Relaxed structures from a DFT study of these cases:
- the reaction O-H* + HfI4 → O-HfI3* + HI at a full inhibitor layer of (dimethylamino)trimethylsilane (bound by SiMe3(NMe2) + H* → SiC3H9* + C2H7N; 2.8 per nm²), less one molecule per cell, on amorphous SiO2 with 4.1 OH per nm²
- HfI4 adsorbed on a full inhibitor layer of (dimethylamino)trimethylsilane (bound by SiMe3(NMe2) + H* → SiC3H9* + C2H7N; 2.8 per nm²), less one molecule per cell, on amorphous SiO2 with 4.1 OH per nm²
- the reaction O-[C3H9Si]* + HfI4 → O-HfI3* + [C3H9Si]I at a full inhibitor layer of (dimethylamino)trimethylsilane (bound by SiMe3(NMe2) + H* → SiC3H9* + C2H7N; 2.8 per nm²), less one molecule per cell, on amorphous SiO2 with 4.1 OH per nm²
- the reaction O-H* + HfI4 → O-HfI3* + HI at a full inhibitor layer of (dimethylamino)trimethylsilane (bound by SiMe3(NMe2) + H* → SiC3H9* + C2H7N; 2.8 per nm²) on amorphous SiO2 with 4.1 OH per nm²
- HfI4 adsorbed on a full inhibitor layer of (dimethylamino)trimethylsilane (bound by SiMe3(NMe2) + H* → SiC3H9* + C2H7N; 2.8 per nm²) on amorphous SiO2 with 4.1 OH per nm²
- the reaction O-[C3H9Si]* + HfI4 → O-HfI3* + [C3H9Si]I at a full inhibitor layer of (dimethylamino)trimethylsilane (bound by SiMe3(NMe2) + H* → SiC3H9* + C2H7N; 2.8 per nm²) on amorphous SiO2 with 4.1 OH per nm²

They can include metastable forms and reference structures, such as a clean host or a free molecule. Learned potentials proposed many of the starting structures, and made any amorphous part.

A slab (C9H36HfI4O60Si32), relaxed in r2SCAN+rVV10 with the first 34 atoms held:
142
Lattice="12.0481 0 0 -0.1842 12.0409 0 0 0 30" pbc="T T F"
H 6.495 8.504 6
H 1.397 2.37 6.221
H 5.891 4.253 6.189
H 11.44 11.547 6.235
O 0.269 11.591 6.618
O 0.771 2.226 6.933
O 8.161 3.645 7.092
H 10.633 4.226 7.212
Si 6.606 3.958 7.436
Si 6.571 8.685 7.449
Si 0.771 0.764 7.654
O 7.192 10.182 7.744
H 2.94 4.14 7.884
Si 9.444 3.98 8.027
O 5.941 2.668 8.148
O 7.549 7.546 8.092
O 5.076 8.57 8.086
O 2.237 0.405 8.21
O 6.488 5.182 8.481
O 9.145 0.083 8.704
O 11.695 0.874 8.784
O 9.067 5.368 8.81
O 3.884 10.753 8.875
O 9.703 2.679 8.951
Si 7.654 6.183 8.968
Si 7.948 10.878 9.001
Si 3.326 0.06 9.346
Si 10.2 1.178 9.301
Si 4.285 9.267 9.312
O 8.806 9.659 9.647
O 2.968 8.441 9.835
O 6.863 11.426 10.101
O 5.329 9.28 10.562
O 2.308 11.819 10.685
Si 3.012 4.309 9.33
O 3.018 5.903 9.479
O 4.469 1.164 9.661
Si 5.357 2.517 9.66
O 4.376 3.747 9.986
O 1.796 3.622 10.153
O 7.316 6.444 10.527
Si 2.846 7.03 10.592
O 6.535 2.634 10.775
O 10.356 1.105 10.905
Si 9.233 9.479 11.199
O 1.403 6.791 11.307
O 10.718 10.027 11.436
O 11.741 3.306 11.566
O 4.129 7.05 11.602
O 9.048 3.187 11.716
Si 1.31 3.346 11.676
O 9.033 7.965 11.708
Si 7.129 11.465 11.717
Si 10.461 2.385 11.907
Si 4.976 8.414 11.926
Si 7.616 2.456 11.965
Si 7.692 7.085 11.953
Si 2.019 0.317 12.131
O 7.909 0.871 12.072
O 8.227 10.365 12.082
O 1.967 1.948 12.203
O 0.352 11.818 12.398
O 6.422 7.969 12.519
O 1.735 4.599 12.654
Si 1.2 6.14 12.79
Si 11.385 10.635 12.781
O 5.94 11.176 12.78
O 3.992 9.272 12.879
O 8.031 5.99 13.087
O 2.823 11.695 13.231
O 10.693 1.879 13.41
O 0.139 9.356 13.369
O 7.145 2.865 13.46
O 11.772 6.07 13.482
O 1.924 7.277 13.715
O 10.267 11.294 13.761
Si 3.379 10.341 13.937
H 4.53 3.148 14.393
Si 1.139 8.565 14.358
Si 5.964 11.287 14.426
Si 10.259 0.723 14.459
H 5.12 4.802 14.603
Si 8.343 6.213 14.672
O 6.158 0.815 14.776
Si 7.324 1.921 14.786
O 9.76 6.998 14.831
O 2.232 9.634 14.836
O 8.737 1.133 14.874
H 6.771 7.801 14.869
Si 11.299 6.575 14.966
O 4.543 10.742 14.959
H 0.609 3.327 15.064
C 4.611 3.975 15.105
O 7.13 10.463 15.151
H 3.599 4.3 15.341
H 1.845 2.1 15.39
O 7.14 7.053 15.351
O 8.604 4.865 15.512
O 0.134 7.907 15.473
O 11.209 0.711 15.736
H 7.927 4.184 15.727
C 1.102 2.756 15.854
O 7.034 2.866 16.069
O 11.687 5.613 16.202
H 9.488 8.882 16.232
H 9.989 10.564 16.439
H 1.635 3.466 16.49
Si 5.517 3.41 16.63
H 4.385 1.196 16.829
Si 11.922 1.748 16.826
H 10.039 3.334 16.792
C 9.322 9.786 16.817
Si 7.557 10.321 16.782
I 3.188 6.882 16.892
H 8.236 0.68 17.298
H 9.058 5.476 17.347
H 6.471 8.121 17.284
H 6.355 5.626 17.397
C 4.561 2.059 17.474
H 5.348 9.474 17.467
H 1.459 0.033 17.629
H 6.541 0.292 17.617
C 10.532 2.736 17.561
C 6.381 9.151 17.622
Hf 0.61 6.546 17.66
C 7.377 11.95 17.665
H 3.585 2.47 17.752
H 9.623 9.58 17.846
C 5.983 4.713 17.866
H 9.792 2.065 18.004
C 0.728 0.7 18.092
H 10.876 3.412 18.343
H 5.041 1.721 18.394
H 6.763 4.312 18.519
H 5.132 4.984 18.493
H 0.011 0.079 18.635
I 9.547 6.381 18.626
H 6.568 9.17 18.699
H 7.608 11.782 18.721
H 1.253 1.321 18.822
I 0.384 8.913 19.013
I 1.186 4.736 19.6

A slab (C9H35HfI3O60Si32), relaxed in r2SCAN+rVV10 with the first 34 atoms held:
140
Lattice="12.0481 0 0 -0.1842 12.0409 0 0 0 30" pbc="T T F"
H 6.495 8.504 6
H 1.397 2.37 6.221
H 5.891 4.253 6.189
H 11.44 11.547 6.235
O 0.269 11.591 6.618
O 0.771 2.226 6.933
O 8.161 3.645 7.092
H 10.633 4.226 7.212
Si 6.606 3.958 7.436
Si 6.571 8.685 7.449
Si 0.771 0.764 7.654
O 7.192 10.182 7.744
H 2.94 4.14 7.884
Si 9.444 3.98 8.027
O 5.941 2.668 8.148
O 7.549 7.546 8.092
O 5.076 8.57 8.086
O 2.237 0.405 8.21
O 6.488 5.182 8.481
O 9.145 0.083 8.704
O 11.695 0.874 8.784
O 9.067 5.368 8.81
O 3.884 10.753 8.875
O 9.703 2.679 8.951
Si 7.654 6.183 8.968
Si 7.948 10.878 9.001
Si 3.326 0.06 9.346
Si 10.2 1.178 9.301
Si 4.285 9.267 9.312
O 8.806 9.659 9.647
O 2.968 8.441 9.835
O 6.863 11.426 10.101
O 5.329 9.28 10.562
O 2.308 11.819 10.685
Si 3.005 4.304 9.33
O 3.001 5.898 9.479
O 4.468 1.165 9.661
Si 5.354 2.519 9.657
O 4.372 3.747 9.986
O 1.791 3.607 10.15
O 7.324 6.45 10.528
Si 2.846 7.029 10.59
O 6.54 2.642 10.759
O 10.362 1.112 10.906
Si 9.237 9.488 11.199
O 1.406 6.791 11.317
O 10.724 10.032 11.444
O 11.736 3.316 11.576
O 4.135 7.042 11.593
O 9.043 3.187 11.741
Si 1.306 3.337 11.674
O 9.043 7.975 11.706
Si 7.128 11.471 11.717
Si 10.458 2.388 11.917
Si 4.985 8.404 11.921
Si 7.603 2.462 11.964
Si 7.709 7.087 11.956
Si 2.032 0.304 12.139
O 7.905 0.879 12.062
O 8.229 10.373 12.08
O 1.945 1.933 12.204
O 6.426 7.952 12.525
O 0.394 11.753 12.454
O 1.757 4.587 12.645
Si 1.222 6.126 12.796
Si 11.375 10.609 12.81
O 5.94 11.184 12.78
O 3.996 9.261 12.87
O 8.078 5.995 13.075
O 2.88 11.714 13.218
O 10.712 1.866 13.411
O 7.078 2.871 13.439
O 0.058 9.293 13.427
O 11.811 6.037 13.521
O 1.951 7.269 13.715
O 10.257 11.297 13.766
Si 3.398 10.343 13.919
Si 1.145 8.545 14.358
Si 5.966 11.302 14.427
Si 10.22 0.728 14.454
H 4.393 3.27 14.53
H 5.121 4.871 14.727
Si 8.42 6.097 14.667
O 6.115 0.83 14.779
O 8.692 1.151 14.816
Si 7.279 1.942 14.773
O 2.208 9.663 14.785
O 9.803 6.947 14.874
H 6.689 7.487 14.896
Si 11.336 6.523 15.01
O 4.56 10.709 14.959
H 0.605 3.234 15.056
O 7.163 10.519 15.139
C 4.587 4.072 15.248
H 1.759 1.91 15.281
O 8.769 4.687 15.335
O 7.189 6.846 15.412
O 0.223 7.833 15.524
H 3.62 4.469 15.562
H 8.084 4.115 15.734
O 11.1 0.709 15.779
C 1.108 2.617 15.804
O 7.028 2.872 16.072
O 11.754 5.554 16.24
H 10.07 10.393 16.241
H 9.444 8.739 16.299
H 1.746 3.267 16.404
Si 5.552 3.429 16.705
Si 7.642 10.36 16.746
H 4.469 1.195 16.844
Si 11.916 1.691 16.844
C 9.373 9.727 16.751
H 10.139 3.402 16.927
I 3.385 7.296 16.953
H 6.48 8.206 17.218
H 8.463 0.679 17.27
C 4.623 2.039 17.519
H 6.499 5.583 17.489
Hf 0.888 6.447 17.53
H 1.219 11.923 17.525
H 6.749 0.397 17.592
C 6.47 9.218 17.622
H 5.449 9.604 17.574
C 7.559 11.992 17.639
C 10.627 2.754 17.658
H 3.638 2.411 17.816
H 9.701 9.645 17.788
C 0.708 0.548 18.043
C 6.049 4.704 17.954
H 9.866 2.118 18.117
H 5.119 1.682 18.423
H 11.039 3.389 18.441
H 5.184 5.036 18.534
H 11.84 11.966 18.564
H 6.773 4.271 18.65
H 6.745 9.155 18.678
H 7.781 11.808 18.695
H 1.274 1.101 18.796
I 11.754 8.153 19.222
I 1.633 4.521 19.281

A slab (C9H36O60Si32), relaxed in r2SCAN+rVV10 with the first 34 atoms held:
137
Lattice="12.0481 0 0 -0.1842 12.0409 0 0 0 27.5" pbc="T T F"
H 6.495 8.504 6
H 1.397 2.37 6.221
H 5.891 4.253 6.189
H 11.44 11.547 6.235
O 0.269 11.591 6.618
O 0.771 2.226 6.933
O 8.161 3.645 7.092
H 10.633 4.226 7.212
Si 6.606 3.958 7.436
Si 6.571 8.685 7.449
Si 0.771 0.764 7.654
O 7.192 10.182 7.743
H 2.94 4.14 7.884
Si 9.444 3.98 8.027
O 5.941 2.668 8.148
O 7.549 7.546 8.092
O 5.076 8.57 8.086
O 2.237 0.405 8.21
O 6.488 5.182 8.481
O 9.145 0.083 8.704
O 11.695 0.874 8.784
O 9.067 5.368 8.81
O 3.884 10.753 8.875
O 9.703 2.679 8.951
Si 7.654 6.183 8.968
Si 7.948 10.878 9
Si 3.326 0.06 9.347
Si 10.2 1.178 9.301
Si 4.285 9.267 9.312
O 8.806 9.659 9.647
O 2.968 8.441 9.835
O 6.863 11.426 10.101
O 5.329 9.28 10.562
O 2.308 11.819 10.685
Si 3.023 4.302 9.328
O 3.049 5.898 9.452
O 4.473 1.16 9.663
Si 5.362 2.512 9.659
O 4.382 3.738 9.995
O 1.805 3.617 10.151
O 7.303 6.465 10.514
Si 2.864 7.019 10.569
O 6.557 2.632 10.76
O 10.331 1.083 10.906
Si 9.199 9.485 11.219
O 1.413 6.767 11.252
O 11.744 3.254 11.549
O 10.674 10.031 11.517
O 4.135 7.039 11.588
Si 1.315 3.32 11.668
O 9.016 7.968 11.724
Si 7.1 11.479 11.716
O 9.058 3.172 11.816
Si 10.474 2.338 11.919
Si 4.976 8.404 11.924
Si 7.592 2.445 11.986
Si 7.669 7.092 11.95
Si 1.993 0.289 12.131
O 7.918 0.872 12.073
O 8.173 10.359 12.094
O 1.977 1.925 12.202
O 0.303 11.838 12.372
O 6.413 7.964 12.521
O 1.703 4.578 12.646
Si 1.176 6.129 12.729
O 5.865 11.274 12.741
Si 11.371 10.65 12.84
O 3.993 9.257 12.88
O 7.995 5.934 13.012
O 11.713 6.133 13.324
O 2.729 11.61 13.257
O 10.71 1.865 13.434
O 0.172 9.405 13.433
O 7.066 2.878 13.453
H 9.3 3.812 13.742
O 1.926 7.223 13.683
O 10.299 11.326 13.868
Si 3.357 10.282 13.96
Si 1.125 8.484 14.368
Si 5.914 11.369 14.388
Si 10.204 0.767 14.521
Si 8.571 5.736 14.504
O 9.311 4.28 14.586
O 6.094 0.88 14.808
O 8.668 1.172 14.848
Si 7.266 1.995 14.832
H 4.206 3.424 14.782
H 1.956 1.479 14.939
H 5.058 4.972 14.914
Si 11.315 6.468 14.894
O 9.732 6.813 14.888
O 2.273 9.495 14.886
O 4.522 10.764 14.949
O 7.146 10.563 15.012
H 1.085 2.999 15.19
O 0.123 7.757 15.421
C 4.532 4.201 15.479
O 7.332 5.915 15.518
C 1.531 2.14 15.698
H 11.127 4.456 15.69
H 9.579 8.988 15.767
O 11.021 0.886 15.883
H 3.631 4.65 15.908
O 11.681 5.227 15.869
O 7.03 2.913 16.121
H 2.363 2.517 16.294
H 6.368 7.968 16.268
H 7.51 5.945 16.461
H 9.973 10.524 16.542
C 9.329 9.644 16.599
Si 7.539 10.122 16.575
H 1.136 11.037 16.586
Si 0.315 1.249 16.782
Si 5.624 3.5 16.812
H 4.484 1.298 17.036
C 6.401 8.728 17.051
H 5.384 9.1 17.195
C 0.848 11.695 17.409
H 8.056 0.384 17.464
H 9.574 9.116 17.525
C 4.759 2.112 17.709
C 7.245 11.566 17.714
H 6.202 11.885 17.685
H 5.884 5.798 17.772
H 11.466 3.303 17.859
H 6.719 8.254 17.984
H 0.141 11.153 18.041
H 1.748 11.886 18
C 6.122 4.78 18.088
C 11.806 2.321 18.196
H 3.846 2.49 18.178
H 7.191 4.716 18.314
H 5.389 1.706 18.504
H 10.989 1.848 18.747
H 7.47 11.277 18.745
H 0.58 2.486 18.897
H 5.593 4.608 19.028

A slab (C9H36HfI4O60Si32), relaxed in r2SCAN+rVV10 with the first 34 atoms held:
142
Lattice="12.0481 0 0 -0.1842 12.0409 0 0 0 30" pbc="T T F"
H 6.495 8.504 6
H 1.397 2.37 6.221
H 5.891 4.253 6.189
H 11.44 11.547 6.235
O 0.269 11.591 6.618
O 0.771 2.226 6.933
O 8.161 3.645 7.092
H 10.633 4.226 7.212
Si 6.606 3.958 7.436
Si 6.571 8.685 7.449
Si 0.771 0.764 7.654
O 7.192 10.182 7.744
H 2.94 4.14 7.884
Si 9.444 3.98 8.027
O 5.941 2.668 8.148
O 7.549 7.546 8.092
O 5.076 8.57 8.086
O 2.237 0.405 8.21
O 6.488 5.182 8.481
O 9.145 0.083 8.704
O 11.695 0.874 8.784
O 9.067 5.368 8.81
O 3.884 10.753 8.875
O 9.703 2.679 8.951
Si 7.654 6.183 8.968
Si 7.948 10.878 9.001
Si 3.326 0.06 9.346
Si 10.2 1.178 9.301
Si 4.285 9.267 9.312
O 8.806 9.659 9.647
O 2.968 8.441 9.835
O 6.863 11.426 10.101
O 5.329 9.28 10.562
O 2.308 11.819 10.685
Si 3.023 4.303 9.328
O 3.06 5.899 9.456
O 4.478 1.159 9.664
Si 5.367 2.512 9.665
O 4.38 3.735 9.995
O 1.799 3.623 10.146
O 7.31 6.444 10.521
Si 2.867 7.021 10.57
O 6.552 2.646 10.783
O 10.33 1.074 10.901
Si 9.181 9.474 11.225
O 1.418 6.769 11.254
O 11.735 3.256 11.542
O 10.654 10.014 11.53
O 4.13 7.049 11.599
Si 1.304 3.32 11.66
O 9.009 7.954 11.726
Si 7.092 11.485 11.724
O 9.071 3.165 11.831
Si 10.483 2.317 11.924
Si 4.979 8.41 11.929
O 7.932 0.874 12.048
Si 7.601 2.444 11.999
Si 7.669 7.072 11.96
Si 1.955 0.292 12.106
O 8.152 10.349 12.102
O 1.955 1.923 12.19
O 0.266 11.836 12.317
O 6.418 7.962 12.508
O 1.701 4.571 12.644
Si 1.183 6.121 12.726
Si 11.392 10.622 12.832
O 5.876 11.329 12.782
O 4.025 9.272 12.905
O 7.969 5.93 13.047
O 2.668 11.575 13.21
O 11.716 6.147 13.306
O 10.744 1.816 13.421
O 0.235 9.381 13.371
O 7.104 2.853 13.49
H 9.372 3.849 13.628
O 1.947 7.193 13.696
Si 3.326 10.297 13.947
O 10.383 11.272 13.934
Si 1.143 8.467 14.354
Si 5.866 11.406 14.437
Si 10.27 0.731 14.538
O 9.369 4.246 14.51
Si 8.592 5.684 14.519
O 8.706 1.056 14.793
Si 7.358 1.947 14.839
H 5.926 7.634 14.835
H 1.964 0.795 14.866
O 6.136 0.904 14.893
Si 11.321 6.464 14.879
O 9.738 6.786 14.884
O 2.279 9.479 14.892
O 4.417 10.903 14.94
O 6.96 10.474 15.141
H 1.573 2.487 15.185
O 0.118 7.767 15.402
O 7.419 5.758 15.619
H 4.575 8.441 15.645
C 1.79 1.523 15.654
H 11.181 4.456 15.747
O 11.746 5.234 15.844
H 3.682 5.616 15.848
C 5.585 8.052 15.779
O 11.057 0.965 15.899
H 2.73 1.621 16.203
O 7.285 2.849 16.182
H 2.064 5.007 16.25
H 8.991 8.52 16.197
Si 6.684 9.416 16.417
H 7.701 6.028 16.501
H 5.528 7.23 16.49
H 3.487 4.003 16.564
C 3.111 5.027 16.568
H 0.416 10.577 16.709
Si 0.414 1.005 16.784
C 8.367 8.905 17.002
H 8.869 9.778 17.428
H 4.769 10.553 17.523
C 0.488 11.342 17.486
H 3.455 8.161 17.554
H 0.188 3.282 17.721
H 8.311 8.146 17.789
C 5.773 10.241 17.814
H 1.474 11.25 17.948
H 1.789 7.736 17.955
C 0.252 2.271 18.13
Hf 7.176 3.072 18.052
H 6.301 11.113 18.203
H 11.783 11.117 18.245
Si 3.195 5.785 18.252
C 2.835 7.606 18.257
I 4.743 1.898 18.599
I 9.248 4.871 18.578
H 5.677 9.527 18.639
H 11.431 2.108 18.768
H 1.146 2.227 18.758
I 5.684 5.655 18.948
I 8.603 0.971 18.999
H 2.954 8.043 19.249
H 1.209 4.934 19.387
C 2.279 4.921 19.61
H 2.591 3.884 19.722
H 2.434 5.436 20.56

A slab (C6H27HfI3O60Si31), relaxed in r2SCAN+rVV10 with the first 34 atoms held:
128
Lattice="12.0481 0 0 -0.1842 12.0409 0 0 0 30" pbc="T T F"
H 6.495 8.504 6
H 1.397 2.37 6.221
H 5.891 4.253 6.189
H 11.44 11.547 6.235
O 0.269 11.591 6.618
O 0.771 2.226 6.933
O 8.161 3.645 7.092
H 10.633 4.226 7.212
Si 6.606 3.958 7.436
Si 6.571 8.685 7.449
Si 0.771 0.764 7.654
O 7.192 10.182 7.744
H 2.94 4.14 7.884
Si 9.444 3.98 8.027
O 5.941 2.668 8.148
O 7.549 7.546 8.092
O 5.076 8.57 8.086
O 2.237 0.405 8.21
O 6.488 5.182 8.481
O 9.145 0.083 8.704
O 11.695 0.874 8.784
O 9.067 5.368 8.81
O 3.884 10.753 8.875
O 9.703 2.679 8.951
Si 7.654 6.183 8.968
Si 7.948 10.878 9.001
Si 3.326 0.06 9.346
Si 10.2 1.178 9.301
Si 4.285 9.267 9.312
O 8.806 9.659 9.647
O 2.968 8.441 9.835
O 6.863 11.426 10.101
O 5.329 9.28 10.562
O 2.308 11.819 10.685
Si 3.027 4.306 9.328
O 3.049 5.901 9.457
O 4.473 1.162 9.662
Si 5.362 2.512 9.656
O 4.388 3.743 9.993
O 1.812 3.621 10.152
O 7.313 6.452 10.525
Si 2.854 7.022 10.574
O 6.569 2.633 10.744
O 10.337 1.083 10.903
Si 9.187 9.485 11.225
O 1.402 6.772 11.254
O 11.747 3.263 11.529
O 10.66 10.032 11.521
O 4.123 7.045 11.596
Si 1.316 3.326 11.668
O 9.005 7.967 11.737
Si 7.097 11.49 11.714
O 9.072 3.18 11.812
Si 10.488 2.339 11.91
Si 4.965 8.41 11.927
O 7.946 0.874 12.047
Si 7.608 2.442 11.963
Si 7.657 7.095 11.96
Si 1.993 0.296 12.129
O 8.149 10.351 12.097
O 1.974 1.931 12.2
O 0.3 11.845 12.347
O 6.401 7.967 12.526
O 1.687 4.587 12.648
Si 1.159 6.135 12.734
O 5.85 11.34 12.733
Si 11.381 10.655 12.83
O 3.998 9.274 12.884
O 7.953 5.961 13.067
O 11.694 6.143 13.334
O 2.72 11.615 13.258
O 10.735 1.872 13.422
O 7.075 2.867 13.428
O 0.192 9.414 13.411
H 9.318 3.806 13.686
O 1.911 7.229 13.685
O 10.327 11.328 13.874
Si 3.356 10.295 13.967
Si 1.124 8.497 14.37
Si 5.907 11.411 14.383
Si 10.246 0.774 14.519
Si 8.597 5.69 14.515
O 9.311 4.24 14.552
O 6.11 0.911 14.849
O 8.695 1.145 14.811
Si 7.31 1.984 14.798
Si 11.309 6.484 14.909
O 9.708 6.801 14.904
O 2.278 9.5 14.891
O 4.528 10.786 14.945
H 1.974 1.453 14.955
O 7.16 10.599 14.952
H 1.252 3.028 15.32
O 0.097 7.79 15.413
H 11.188 4.455 15.745
O 7.44 5.724 15.701
H 9.656 9.126 15.679
C 1.622 2.1 15.762
H 6.246 8.128 15.804
O 11.059 0.931 15.873
O 11.697 5.261 15.888
I 4.114 5.48 15.945
H 7.184 6.623 15.976
O 7.171 2.971 16.056
H 2.495 2.36 16.368
Si 7.538 10.098 16.5
C 9.343 9.69 16.557
H 9.952 10.594 16.609
H 1.053 10.991 16.625
Si 0.346 1.253 16.814
C 6.456 8.597 16.774
Hf 6.257 4.257 17.12
H 5.476 8.87 17.171
H 9.572 9.086 17.44
C 0.796 11.666 17.445
H 7.917 0.291 17.549
H 6.893 7.88 17.475
H 6.07 11.744 17.645
C 7.118 11.442 17.71
H 11.527 3.33 17.878
H 1.702 11.813 18.039
H 0.061 11.162 18.077
C 11.829 2.335 18.213
H 10.986 1.886 18.742
I 4.845 2.545 18.686
H 7.297 11.103 18.734
H 0.592 2.472 18.933
I 7.82 5.384 19.054
